Relaxed structures: Cmcm Hf3AlN(001) on P42/nmc Nb4O5(201)

4 cells of Hf3AlN(001) on 1 of Nb4O5(201), with [100] along [010]; the film is strained by +3.1% and +0.8% in the plane and −1.2% along its normal. The learned potential PET-MAD placed the film on the substrate, for up to three pairs of terminations. DFT then relaxed up to 6 Å on each side of the interface, with the rest of the substrate held and the rest of the film rigid, and the same atoms of each slab alone.

The interface (12 Al, 36 Hf, 12 N, 40 Nb and 50 O atoms), relaxed in r2SCAN+rVV10:
150
Lattice="6.6448 0 0 0 11.6755 0 0 0 40.32" pbc="T T F"
O 1.606 9.018 7.377
O 5.045 9.019 7.372
O 1.429 3.357 7.681
O 5.224 3.361 7.673
O 0.006 5.986 7.672
Nb 3.33 8.091 7.897
Nb 1.879 5.275 8.184
Nb 4.776 5.273 8.18
Nb 0.006 1.928 8.286
Nb 3.329 2.694 8.381
Nb 1.324 10.725 8.499
Nb 5.332 10.726 8.503
Nb 0.003 8.097 8.556
O 1.911 1.095 8.674
O 4.744 1.099 8.673
O 3.326 9.9 9.016
O 1.922 7.257 9.148
O 4.728 7.253 9.149
O 1.437 4.956 10.101
O 5.213 4.957 10.105
O 0.005 2.191 10.173
Nb 3.326 4.082 10.603
O 1.44 11.069 10.552
O 5.212 11.07 10.555
Nb 0.002 9.582 10.844
Nb 2.015 1.336 10.881
Nb 4.637 1.334 10.882
Nb 1.361 6.843 11.108
Nb 5.29 6.841 11.11
Nb 3.325 10.254 11.166
Nb 0.003 4.108 11.403
O 1.889 8.799 11.476
O 4.755 8.797 11.476
O 3.323 6.018 11.679
O 1.887 3.228 11.854
O 4.765 3.227 11.852
O 1.418 0.972 12.839
O 5.227 0.972 12.839
O 0 9.867 13.039
O 1.418 7.087 13.239
O 5.227 7.087 13.239
Nb 3.322 0.129 13.35
Nb 0 5.612 13.595
Nb 1.964 9.058 13.599
Nb 4.681 9.058 13.599
Nb 1.358 2.866 13.845
Nb 5.287 2.866 13.845
Nb 3.322 6.311 13.848
Nb 0 0.119 14.094
O 1.905 4.836 14.204
O 4.74 4.836 14.204
O 3.322 2.056 14.405
O 1.905 10.951 14.605
O 4.74 10.951 14.605
O 1.424 8.703 15.586
O 5.219 8.703 15.587
O 0 5.91 15.786
O 1.422 3.129 15.971
O 5.223 3.13 15.971
Nb 3.322 7.851 16.081
Nb 6.644 1.663 16.33
Nb 1.967 5.105 16.316
Nb 4.677 5.105 16.316
Nb 3.322 2.342 16.585
Nb 1.353 10.579 16.585
Nb 5.291 10.579 16.585
Nb -0.001 7.851 16.845
O 1.902 0.87 16.946
O 4.742 0.869 16.947
O 1.923 6.986 17.319
O 4.72 6.986 17.319
O 3.321 9.737 17.325
O 1.467 4.691 18.283
O 5.176 4.691 18.284
O 6.644 2.112 18.485
O 1.402 10.834 18.691
O 5.241 10.834 18.691
Nb 3.322 3.81 18.796
Nb 1.915 1.164 19.081
Nb 4.728 1.163 19.082
Nb 6.643 9.354 19.051
Nb 1.386 6.601 19.286
Nb 5.256 6.601 19.286
Nb 3.321 10.172 19.41
Nb -0.001 4.1 19.556
O 1.911 8.585 19.698
O 4.729 8.585 19.698
O 3.321 5.8 19.781
O 1.825 2.933 20.189
O 4.818 2.932 20.192
Al 3.318 5.887 21.598
Al 6.641 5.908 21.633
Al 1.712 11.569 21.618
Al 4.921 11.569 21.618
Hf 6.638 2.248 21.718
Hf 3.318 2.4 21.683
Hf 1.604 8.346 21.743
Hf 5.032 8.346 21.743
Hf 1.654 4.382 23.497
Hf 4.98 4.382 23.498
Hf 3.317 10.235 23.549
Hf 6.64 10.241 23.551
N 3.317 2.86 23.883
N 6.64 2.874 23.858
N 1.66 8.745 23.946
N 4.975 8.745 23.946
Hf 1.667 1.387 24.201
Hf 4.968 1.386 24.2
Hf 3.317 7.263 24.226
Hf 6.64 7.26 24.25
Hf 6.64 3.384 26.045
Al 1.657 5.729 26.043
Al 4.977 5.729 26.044
Hf 3.317 3.384 26.056
Hf 1.663 9.254 26.089
Hf 4.971 9.254 26.089
Al 3.317 11.598 26.061
Al 6.64 11.604 26.064
Hf 1.656 1.398 27.867
Hf 4.979 1.398 27.867
Hf 3.317 7.236 27.867
Hf 6.64 7.236 27.867
N 3.317 2.875 28.254
N 6.64 2.875 28.254
N 1.656 8.713 28.254
N 4.979 8.713 28.254
Hf 1.655 4.357 28.619
Hf 4.977 4.357 28.619
Hf 3.316 10.195 28.619
Hf 6.639 10.195 28.619
Hf 3.319 2.387 30.43
Hf 6.641 2.387 30.43
Al 3.322 5.836 30.448
Al 6.644 5.836 30.448
Hf 1.657 8.225 30.43
Hf 4.98 8.225 30.43
Al 1.66 11.674 30.448
Al 4.983 11.674 30.448
Hf 1.654 4.328 32.283
Hf 4.976 4.328 32.283
Hf 3.315 10.165 32.283
Hf 6.637 10.165 32.283
N 3.316 2.818 32.731
N 6.639 2.818 32.731
N 1.655 8.656 32.731
N 4.977 8.656 32.731
Hf 1.661 1.376 32.895
Hf 4.984 1.376 32.895
Hf 0 7.213 32.895
Hf 3.322 7.213 32.895

The strained slab of Cmcm Hf3AlN(001) alone (12 Al, 36 Hf and 12 N atoms), relaxed in r2SCAN+rVV10:
60
Lattice="6.6448 0 0 0 11.6755 0 0 0 25.6" pbc="T T F"
Al 1.653 0.047 7.152
Al 4.971 0.047 7.153
Al 3.313 5.885 7.153
Al 6.632 5.885 7.153
Hf 3.31 2.424 7.357
Hf 6.634 2.422 7.357
Hf 1.65 8.26 7.357
Hf 4.972 8.261 7.357
Hf 1.649 4.423 9.034
Hf 4.972 4.423 9.035
Hf 3.311 10.26 9.036
Hf 6.633 10.261 9.034
N 1.649 8.736 9.45
N 4.972 8.736 9.45
N 3.311 2.898 9.45
N 6.633 2.898 9.45
Hf 1.65 1.423 9.817
Hf 4.972 1.423 9.817
Hf 3.311 7.261 9.817
Hf 6.633 7.261 9.816
Hf 3.311 3.429 11.61
Hf 6.634 3.429 11.61
Al 1.65 5.757 11.611
Al 4.972 5.757 11.611
Hf 1.65 9.267 11.61
Hf 4.973 9.267 11.61
Al 3.311 11.595 11.611
Al 6.634 11.595 11.611
Hf 1.651 1.434 13.411
Hf 4.973 1.434 13.411
Hf 3.312 7.272 13.411
Hf 6.634 7.272 13.411
N 3.312 2.911 13.798
N 6.634 2.911 13.798
N 1.651 8.749 13.798
N 4.973 8.749 13.798
Hf 1.649 4.393 14.163
Hf 4.972 4.393 14.163
Hf 3.311 10.231 14.163
Hf 6.633 10.231 14.163
Al 1.655 0.034 15.991
Al 4.977 0.034 15.991
Hf 3.313 2.423 15.974
Hf 6.636 2.423 15.974
Al 3.316 5.872 15.991
Al 6.638 5.872 15.991
Hf 1.652 8.261 15.974
Hf 4.974 8.261 15.974
Hf 1.648 4.363 17.827
Hf 4.971 4.363 17.827
Hf 3.309 10.201 17.827
Hf 6.632 10.201 17.827
N 3.311 2.854 18.274
N 6.633 2.854 18.274
N 1.649 8.692 18.274
N 4.972 8.692 18.274
Hf 1.656 1.411 18.439
Hf 4.978 1.411 18.439
Hf 3.317 7.249 18.439
Hf 6.639 7.249 18.439

The interface (12 Al, 36 Hf, 12 N, 40 Nb and 50 O atoms), relaxed in r2SCAN+rVV10:
150
Lattice="6.6448 0 0 0 11.6755 0 0 0 40.32" pbc="T T F"
O 1.606 9.018 7.32
O 5.045 9.019 7.315
O 1.429 3.357 7.623
O 5.224 3.361 7.616
O 0.006 5.986 7.615
Nb 3.33 8.091 7.84
Nb 1.879 5.275 8.127
Nb 4.776 5.273 8.123
Nb 0.006 1.928 8.229
Nb 3.329 2.694 8.323
Nb 1.324 10.725 8.442
Nb 5.332 10.726 8.446
Nb 0.003 8.097 8.499
O 1.911 1.095 8.617
O 4.744 1.099 8.616
O 3.326 9.9 8.959
O 1.922 7.257 9.091
O 4.728 7.253 9.092
O 1.437 4.956 10.044
O 5.213 4.957 10.048
O 0.005 2.191 10.116
Nb 3.326 4.082 10.546
O 1.44 11.069 10.495
O 5.212 11.07 10.498
Nb 2.015 1.336 10.824
Nb 4.637 1.334 10.824
Nb 0.002 9.582 10.787
Nb 1.361 6.843 11.051
Nb 5.29 6.841 11.053
Nb 3.325 10.254 11.109
Nb 0.003 4.108 11.346
O 1.889 8.799 11.418
O 4.755 8.797 11.419
O 3.323 6.018 11.622
O 1.887 3.228 11.797
O 4.765 3.227 11.795
O 1.418 0.972 12.781
O 5.227 0.972 12.781
O 0 9.867 12.982
O 1.418 7.087 13.182
O 5.227 7.087 13.182
Nb 3.322 0.129 13.293
Nb 0 5.612 13.538
Nb 1.964 9.058 13.542
Nb 4.681 9.058 13.542
Nb 1.358 2.866 13.787
Nb 5.287 2.866 13.787
Nb 3.322 6.311 13.791
Nb 0 0.119 14.036
O 1.905 4.836 14.147
O 4.74 4.836 14.147
O 3.322 2.056 14.348
O 1.905 10.951 14.548
O 4.74 10.951 14.548
O 1.426 8.707 15.535
O 5.217 8.708 15.535
O 6.644 5.903 15.734
O 1.423 3.132 15.914
O 5.221 3.132 15.915
Nb 3.322 7.856 16.029
Nb 1.975 5.124 16.243
Nb 4.668 5.124 16.243
Nb 6.644 1.661 16.269
Nb 3.321 2.337 16.526
Nb 1.347 10.592 16.535
Nb 5.297 10.592 16.534
Nb 6.644 7.854 16.79
O 1.909 0.864 16.911
O 4.734 0.864 16.911
O 1.919 6.995 17.279
O 4.724 6.994 17.279
O 3.321 9.746 17.298
O 1.514 4.728 18.207
O 5.128 4.728 18.207
O 6.643 2.023 18.39
Nb 3.321 3.825 18.686
O 1.411 10.837 18.68
O 5.232 10.837 18.676
Nb 6.642 9.353 18.959
Nb 1.945 1.14 19.068
Nb 4.696 1.139 19.07
Nb 6.643 4.008 19.283
Nb 1.389 6.598 19.271
Nb 5.254 6.598 19.272
Nb 3.321 10.139 19.337
O 1.916 8.558 19.596
O 4.722 8.557 19.594
O 3.32 5.745 19.88
O 1.761 2.922 20.052
O 4.878 2.923 20.052
Hf 6.64 2.6 21.594
Hf 3.317 2.696 21.551
Hf 1.615 8.537 21.634
Hf 5.012 8.539 21.634
N 3.312 9.988 21.786
N 6.636 9.991 21.887
Hf 6.638 5.556 22.002
Hf 3.315 5.742 21.965
N 1.774 4.186 22.179
N 4.859 4.187 22.179
Hf 1.651 11.459 22.182
Hf 4.973 11.46 22.176
Al 3.314 1.277 24.076
Al 6.635 1.263 24.091
Al 1.619 7.117 24.111
Al 5.008 7.117 24.111
Hf 3.314 9.511 24.128
Hf 1.628 3.663 24.167
Hf 5 3.664 24.167
Hf 6.635 9.529 24.171
Hf 3.314 5.656 25.949
Hf 1.659 11.521 25.939
Hf 4.968 11.521 25.94
Hf 6.636 5.649 25.958
N 1.652 4.188 26.336
N 4.975 4.188 26.336
N 3.313 10.025 26.336
N 6.636 10.025 26.336
Hf 3.314 2.711 26.724
Hf 6.636 2.711 26.724
Hf 1.652 8.549 26.724
Hf 4.975 8.549 26.724
Al 1.653 1.19 28.5
Al 4.976 1.19 28.5
Hf 1.653 4.695 28.517
Hf 4.976 4.695 28.517
Al 3.315 7.028 28.5
Al 6.637 7.028 28.5
Hf 3.314 10.533 28.517
Hf 6.637 10.533 28.517
Hf 3.312 2.7 30.302
Hf 6.635 2.7 30.302
Hf 1.651 8.537 30.302
Hf 4.973 8.537 30.302
N 1.652 4.169 30.66
N 4.974 4.169 30.66
N 3.313 10.007 30.66
N 6.635 10.007 30.66
Hf 3.313 5.672 31.074
Hf 6.635 5.672 31.074
Hf 1.652 11.509 31.074
Hf 4.974 11.509 31.074
Hf 1.651 3.665 32.762
Hf 4.973 3.665 32.762
Hf 3.312 9.503 32.762
Hf 6.634 9.503 32.762
Al 3.317 1.269 32.963
Al 6.639 1.269 32.963
Al 1.655 7.106 32.963
Al 4.978 7.106 32.963

The strained slab of Cmcm Hf3AlN(001) alone (12 Al, 36 Hf and 12 N atoms), relaxed in r2SCAN+rVV10:
60
Lattice="6.6448 0 0 0 11.6755 0 0 0 25.6" pbc="T T F"
Hf 3.309 2.71 7.163
Hf 6.632 2.71 7.163
Hf 1.648 8.548 7.163
Hf 4.971 8.548 7.163
N 1.647 4.159 7.331
N 4.969 4.159 7.331
N 3.308 9.997 7.331
N 6.631 9.997 7.33
Hf 3.306 5.64 7.799
Hf 6.629 5.64 7.799
Hf 1.645 11.479 7.799
Hf 4.968 11.479 7.799
Al 3.308 1.322 9.6
Al 6.63 1.321 9.6
Hf 1.647 3.681 9.63
Hf 4.969 3.681 9.63
Al 1.646 7.16 9.6
Al 4.969 7.16 9.6
Hf 3.308 9.52 9.63
Hf 6.63 9.52 9.63
Hf 3.308 5.702 11.425
Hf 6.63 5.701 11.424
Hf 1.647 11.539 11.425
Hf 4.969 11.539 11.425
N 1.646 4.22 11.807
N 4.969 4.22 11.807
N 3.308 10.058 11.807
N 6.63 10.058 11.807
Hf 3.308 2.743 12.196
Hf 6.63 2.743 12.196
Hf 1.646 8.581 12.196
Hf 4.969 8.581 12.196
Al 1.647 1.222 13.972
Al 4.97 1.222 13.972
Hf 1.647 4.727 13.989
Hf 4.97 4.727 13.989
Al 3.309 7.06 13.972
Al 6.631 7.06 13.972
Hf 3.308 10.565 13.989
Hf 6.631 10.565 13.989
Hf 3.306 2.732 15.774
Hf 6.628 2.732 15.774
Hf 1.645 8.57 15.774
Hf 4.967 8.57 15.774
N 1.646 4.201 16.132
N 4.968 4.201 16.132
N 3.307 10.039 16.132
N 6.629 10.039 16.132
Hf 3.307 5.704 16.546
Hf 6.629 5.704 16.546
Hf 1.646 11.542 16.546
Hf 4.968 11.542 16.546
Hf 1.645 3.697 18.233
Hf 4.967 3.697 18.233
Hf 3.306 9.535 18.233
Hf 6.628 9.535 18.233
Al 3.311 1.301 18.435
Al 6.633 1.301 18.435
Al 1.649 7.139 18.435
Al 4.972 7.139 18.435
